Relaxed crystal structures

H3PO2 (P21), relaxed in r2SCAN+D4:
{"group": "P2_1", "cell": {"a": 6.622, "b": 4.51, "c": 3.874, "beta": 89.66}, "sites": [["P", "2a", 0.7426, 0, 0.2515], ["O", "2a", 0.8336, 0.2612, 0.4619], ["O", "2a", 0.6599, 0.7469, 0.4619], ["H", "2a", 0.8994, 0.9026, 1.0369], ["H", "2a", 0.5965, 0.1209, 1.0341], ["H", "2a", 0.7561, 0.4633, 0.4619]]}

H4POCl (Cm), relaxed in r2SCAN+D4:
{"group": "Cm", "cell": {"a": 10.598, "b": 5.167, "c": 4.202, "beta": 123.13}, "sites": [["Cl", "2a", 0, 0, 0], ["P", "2a", 0.237, 0, 0.1309], ["O", "2a", 0.4884, 0, 0.4196], ["H", "4b", 0.2759, 0.1996, 0.3981], ["H", "4b", 0.5066, 0.1505, 0.3094]]}

H4POI (Cm), relaxed in r2SCAN+D4:
{"group": "Cm", "cell": {"a": 10.573, "b": 6.21, "c": 4.516, "beta": 126.07}, "sites": [["I", "2a", 0, 0, 0], ["P", "2a", 0.2725, 0, 0.1443], ["O", "2a", 0.5671, 0, 0.4943], ["H", "4b", 0.323, 0.1654, 0.4066], ["H", "4b", 0.5765, 0.124, 0.3779]]}

(H3O)HPCl3 (P1), relaxed in r2SCAN+D4:
{"group": "P1", "cell": {"a": 6.501, "b": 4.503, "c": 6.832, "alpha": 91.04, "beta": 61.93, "gamma": 113.61}, "sites": [["Cl", "1a", 0, 0, 0], ["Cl", "1a", 0.3021, 0.6498, 0.4933], ["Cl", "1a", 0.5578, 1.245, 0.961], ["P", "1a", 0.178, -0.1483, 0.1348], ["O", "1a", 0.5997, 0.3226, 0.4878], ["H", "1a", 0.0994, 0.9994, 0.3257], ["H", "1a", 0.5892, 0.313, 0.6364], ["H", "1a", 0.5005, 0.0774, 0.4803], ["H", "1a", 0.4941, 0.4475, 0.4872]]}

H3POCl2 (P1), relaxed in r2SCAN+D4:
{"group": "P1", "cell": {"a": 6.27, "b": 5.259, "c": 3.897, "alpha": 88.91, "beta": 96.16, "gamma": 116.76}, "sites": [["Cl", "1a", 0, 0, 0], ["Cl", "1a", 0.4041, 0.5836, 0.3694], ["P", "1a", 0.3839, 0.2153, 0.1511], ["O", "1a", 0.795, 0.3909, 0.4268], ["H", "1a", 0.3569, 0.0719, 0.4662], ["H", "1a", 0.8763, 0.5777, 0.3313], ["H", "1a", 0.8624, 0.2793, 0.3274]]}

H4P2O3 (P1), relaxed in r2SCAN+D4:
{"group": "P1", "cell": {"a": 6.58, "b": 4.458, "c": 4.43, "alpha": 115.51, "beta": 82.21, "gamma": 73.9}, "sites": [["P", "1a", 0, 0, 0], ["P", "1a", 0.4694, 0.8543, 0.968], ["O", "1a", 0.24, 0.7414, 0.9201], ["O", "1a", 0.8397, 0.8644, 0.1198], ["O", "1a", -0.025, 0.3819, 0.2698], ["H", "1a", 0.9785, 0.0093, 0.6949], ["H", "1a", 0.9171, 0.5825, 0.2074], ["H", "1a", 0.6103, 0.4921, 0.8212], ["H", "1a", 0.4407, 0.9236, 0.3181]]}

H4P3O2Cl7 (P1), relaxed in r2SCAN+D4:
{"group": "P1", "cell": {"a": 5.82, "b": 5.112, "c": 14.051, "alpha": 86.56, "beta": 105.32, "gamma": 115.72}, "sites": [["Cl", "1a", 0, 0, 0], ["P", "1a", 0.4533, 0.2065, 0.0392], ["O", "1a", 0.8752, 0.4214, 0.107], ["H", "1a", 0.4602, 0.4435, 0.0888], ["H", "1a", 0.4558, 0.0451, 0.1246], ["H", "1a", 0.9332, 0.6029, 0.0732], ["H", "1a", 0.9408, 0.3013, 0.0811], ["Cl", "1a", 0.0981, -0.0151, 0.2664], ["Cl", "1a", 0.7142, 0.3008, 0.3626], ["Cl", "1a", 0.318, 0.0638, 0.4983], ["P", "1a", 0.3714, 0.2726, 0.3759], ["O", "1a", 0.3574, 0.5507, 0.3743], ["Cl", "1a", 0.0525, 0.4515, 0.631], ["Cl", "1a", 0.6726, 0.3618, 0.7672], ["Cl", "1a", 0.2896, 0.657, 0.8572], ["P", "1a", -0.001, 0.3005, 0.7666]]}

H4P3O2Cl7 (P1), relaxed in r2SCAN+D4:
{"group": "P1", "cell": {"a": 5.956, "b": 5.176, "c": 13.215, "alpha": 109.94, "beta": 80.65, "gamma": 116.78}, "sites": [["Cl", "1a", 0, 0, 0], ["P", "1a", 0.4126, 0.2118, 0.0582], ["O", "1a", 0.7908, 0.4774, 0.0995], ["H", "1a", 0.3934, 0.4891, 0.1093], ["H", "1a", 0.4876, 0.2632, -0.0425], ["H", "1a", 0.8682, 0.6486, 0.0692], ["H", "1a", 0.8777, 0.3452, 0.0672], ["P", "1a", 0.9145, 0.51, 0.3249], ["Cl", "1a", 0.2145, 0.8886, 0.2977], ["Cl", "1a", 0.6451, 0.6751, 0.3724], ["Cl", "1a", 1.011, 0.5373, 0.4715], ["Cl", "1a", 0.3962, 0.3602, 0.5927], ["Cl", "1a", 0.8784, 0.1696, 0.7198], ["Cl", "1a", 0.391, 0.5836, 0.8459], ["P", "1a", 0.2307, 0.2187, 0.7196], ["O", "1a", 0.252, -0.0495, 0.7213]]}

H3P3O2Cl8 (P1), relaxed in r2SCAN+D4:
{"group": "P1", "cell": {"a": 6.082, "b": 4.988, "c": 13.803, "alpha": 87.38, "beta": 83.17, "gamma": 112.69}, "sites": [["Cl", "1a", 0, 0, 0], ["P", "1a", 0.3607, 0.1368, 0.04], ["O", "1a", 0.7315, 0.3544, 0.1116], ["H", "1a", 0.3241, 0.3517, 0.0956], ["Cl", "1a", 0.5406, 0.4061, 0.9142], ["H", "1a", 0.8134, 0.5573, 0.0845], ["H", "1a", 0.8263, 0.2566, 0.0794], ["P", "1a", 0.8679, 0.2438, 0.3062], ["Cl", "1a", 0.1509, 0.6488, 0.2653], ["Cl", "1a", 0.5939, 0.3736, 0.3532], ["Cl", "1a", 0.9515, 0.1403, 0.4387], ["Cl", "1a", 0.3167, 0.8115, 0.552], ["Cl", "1a", 0.7662, 0.5297, 0.6471], ["Cl", "1a", 0.1764, 0.7224, 0.7819], ["P", "1a", 0.0887, 0.5271, 0.661], ["O", "1a", 0.0949, 0.238, 0.662]]}

H4P3O2Br7 (P1), relaxed in r2SCAN+rVV10:
{"group": "P1", "cell": {"a": 6.248, "b": 5.252, "c": 13.595, "alpha": 109.86, "beta": 81.2, "gamma": 115.43}, "sites": [["Br", "1a", 0, 0, 0], ["P", "1a", 0.4269, 0.2213, 0.06], ["O", "1a", 0.7725, 0.4693, 0.0997], ["H", "1a", 0.3951, 0.4834, 0.1167], ["H", "1a", 0.486, 0.2886, 0.9647], ["H", "1a", 0.8487, 0.6408, 0.0723], ["H", "1a", 0.8599, 0.3411, 0.0697], ["P", "1a", 0.9056, 0.5101, 0.3176], ["Br", "1a", 0.2059, 0.8994, 0.2807], ["Br", "1a", 0.6257, 0.6892, 0.3669], ["Br", "1a", 0.0167, 0.5499, 0.4719], ["Br", "1a", 0.4127, 0.3733, 0.5829], ["Br", "1a", 0.8751, 0.1937, 0.7178], ["Br", "1a", 0.4083, 0.6056, 0.8513], ["P", "1a", 0.2351, 0.2255, 0.7167], ["O", "1a", 0.2484, 0.954, 0.7167]]}

H4P3O2Cl7 (P1), relaxed in r2SCAN+rVV10:
{"group": "P1", "cell": {"a": 5.346, "b": 8.984, "c": 9.261, "alpha": 122.83, "beta": 76.18, "gamma": 112.81}, "sites": [["Cl", "1a", 0, 0, 0], ["P", "1a", 0.2041, 0.8011, -0.0364], ["O", "1a", 0.4665, 0.6839, -0.0162], ["H", "1a", 0.2402, -0.0934, 0.1424], ["H", "1a", 0.4486, 0.9105, 0.9232], ["H", "1a", 0.6475, 0.7751, -0.0054], ["H", "1a", 0.4795, 0.5658, 0.882], ["O", "1a", 0.5406, 0.3601, 0.7121], ["P", "1a", 0.6471, 0.2075, 0.651], ["Cl", "1a", 0.3693, 0.9573, 0.5301], ["Cl", "1a", 0.779, 0.2058, 0.8332], ["Cl", "1a", 0.9598, 0.2009, 0.4823], ["P", "1a", 0.5211, 0.5363, 0.3744], ["Cl", "1a", 0.8006, 0.6478, 0.2342], ["Cl", "1a", 0.6081, 0.2932, 0.2733], ["Cl", "1a", 0.7175, 0.6943, 0.6026]]}

H4POCl (Cm), relaxed in r2SCAN+rVV10:
{"group": "Cm", "cell": {"a": 10.494, "b": 5.143, "c": 4.142, "beta": 122.93}, "sites": [["Cl", "2a", 0, 0, 0], ["P", "2a", 0.2404, 0, 0.1344], ["O", "2a", 0.4923, 0, 0.429], ["H", "4b", 0.2781, 0.201, 0.4041], ["H", "4b", 0.5108, 0.1515, 0.3173]]}

H4P3O3Cl7 (P1), relaxed in r2SCAN+rVV10:
{"group": "P1", "cell": {"a": 5.402, "b": 5.261, "c": 12.231, "alpha": 77.92, "beta": 89.19, "gamma": 85.78}, "sites": [["Cl", "1a", 0, 0, 0], ["P", "1a", 0.2186, 0.3299, 0.9801], ["O", "1a", 0.5281, 0.6451, 0.0005], ["H", "1a", 0.1724, 0.3711, 0.0897], ["H", "1a", 0.4438, 0.1778, 0.0095], ["H", "1a", 0.4742, 0.722, 0.063], ["H", "1a", 0.4935, 0.7821, 0.9348], ["O", "1a", 0.4225, 0.8074, 0.2173], ["P", "1a", 0.547, 0.9415, 0.2913], ["Cl", "1a", 0.739, 0.2358, 0.2187], ["Cl", "1a", 0.315, 1.0976, 0.3933], ["Cl", "1a", 0.7884, 0.7047, 0.396], ["O", "1a", 0.4408, 1.031, 0.787], ["P", "1a", 0.5609, 0.2381, 0.7114], ["Cl", "1a", 0.7623, 0.459, 0.781], ["Cl", "1a", 0.3231, 0.4927, 0.6119], ["Cl", "1a", 0.7932, 1.1023, 0.6033]]}

(PH2Cl)(PCl3)(POCl3)·H2O (P1), relaxed in r2SCAN+rVV10:
{"group": "P1", "cell": {"a": 5.5, "b": 8.087, "c": 10.957, "alpha": 63.75, "beta": 115.31, "gamma": 79.52}, "sites": [["Cl", "1a", 0, 0, 0], ["P", "1a", 0.3273, 0.8314, 0.9807], ["O", "1a", 0.7536, 0.6747, 0.0011], ["H", "1a", 0.5698, 0.7676, 0.137], ["H", "1a", 0.3467, 1.0119, 0.8893], ["H", "1a", 0.8481, 0.7661, -0.0021], ["H", "1a", 0.7303, 0.6577, 0.9141], ["O", "1a", 0.7369, 0.616, 0.7732], ["P", "1a", -0.0487, 0.5676, 0.7342], ["Cl", "1a", 0.8345, 0.454, 0.6013], ["Cl", "1a", 0.3723, 0.361, 0.9322], ["Cl", "1a", -0.0097, 0.8098, 0.5973], ["P", "1a", 0.1597, 0.3238, 0.3546], ["Cl", "1a", 0.4856, 0.3696, 0.315], ["Cl", "1a", 0.1088, 0.1217, 0.2911], ["Cl", "1a", 0.4285, 0.1216, 0.6111]]}

H4P3O2Cl7 (P1), relaxed in r2SCAN+D4:
{"group": "P1", "cell": {"a": 5.399, "b": 9.074, "c": 9.347, "alpha": 122.95, "beta": 75.61, "gamma": 111.73}, "sites": [["Cl", "1a", 0, 0, 0], ["P", "1a", 0.2095, 0.8096, 0.9707], ["O", "1a", 0.4762, 0.6958, 0.9936], ["H", "1a", 0.2438, 0.9178, 0.1475], ["H", "1a", 0.4486, 0.9125, 0.9255], ["H", "1a", 0.6532, 0.7822, 0.9991], ["H", "1a", 0.4874, 0.5774, 0.894], ["O", "1a", 0.5319, 0.3665, 0.7235], ["P", "1a", 0.6445, 0.2155, 0.6564], ["Cl", "1a", 0.3826, 0.9706, 0.5292], ["Cl", "1a", 0.7697, 0.2038, 0.8318], ["Cl", "1a", 0.9591, 0.2168, 0.4916], ["P", "1a", 0.5376, 0.5513, 0.3829], ["Cl", "1a", 0.8179, 0.6498, 0.2372], ["Cl", "1a", 0.5984, 0.3, 0.2771], ["Cl", "1a", 0.7365, 0.6959, 0.6031]]}

(PH2Cl)(PCl3)(POCl3)·H2O (P1), relaxed in r2SCAN+D4:
{"group": "P1", "cell": {"a": 5.556, "b": 8.212, "c": 10.918, "alpha": 64.06, "beta": 114.43, "gamma": 78.77}, "sites": [["Cl", "1a", 0, 0, 0], ["P", "1a", 0.3299, 0.8345, 0.9815], ["O", "1a", 0.7566, 0.6811, 0.0026], ["H", "1a", 0.5633, 0.7692, 0.1383], ["H", "1a", 0.3536, 0.0113, 0.8948], ["H", "1a", 0.8483, 0.7714, 0.9992], ["H", "1a", 0.7357, 0.6642, 0.916], ["O", "1a", 0.7439, 0.6227, 0.7741], ["P", "1a", 0.9512, 0.5722, 0.7317], ["Cl", "1a", 0.8306, 0.4584, 0.6012], ["Cl", "1a", 0.3661, 0.3683, 0.9249], ["Cl", "1a", 0.9895, 0.8082, 0.5925], ["P", "1a", 0.1591, 0.3288, 0.3547], ["Cl", "1a", 0.4804, 0.3737, 0.3139], ["Cl", "1a", 0.1027, 0.1358, 0.2852], ["Cl", "1a", 0.4234, 0.1247, 0.6086]]}
